Relaxed surfaces of BaCd (Cmcm)

Miller indices refer to the conventional cell with roughly a = 4.3 Å, b = 13.3 Å, c = 5.2 Å. A slab's termination, or an adsorbate's site, needn't be the most stable one. Unless it was free, the lattice is the bulk crystal's, which may come from another functional.

A (150) slab (14 Ba and 14 Cd atoms), relaxed in r2SCAN+rVV10:
28
Lattice="5.3621 0 0 0 13.1645 0 0 0 30.5214" pbc="T T F"
Ba 4.022 7.113 8.128
Cd 1.341 9.473 8.263
Ba 1.341 12.831 8.937
Cd 4.022 10.436 9.335
Cd 1.341 5.738 10.081
Ba 4.022 3.226 10.31
Ba 1.341 8.911 11.517
Cd 4.022 6.481 11.589
Cd 1.341 1.608 12.113
Ba 4.022 12.334 12.469
Ba 1.341 4.899 13.515
Cd 4.022 2.455 13.688
Cd 1.341 10.716 14.623
Ba 4.022 8.189 14.955
Ba 1.341 0.914 15.567
Cd 4.022 11.551 15.898
Cd 1.341 6.648 16.833
Ba 4.022 4.203 17.006
Ba 1.341 9.934 18.052
Cd 4.022 7.495 18.409
Cd 1.341 2.622 18.932
Ba 4.022 0.191 19.004
Ba 1.341 5.876 20.211
Cd 4.022 3.365 20.44
Cd 1.341 11.831 21.186
Ba 4.022 9.437 21.585
Cd 4.022 12.794 22.258
Ba 1.341 1.99 22.394
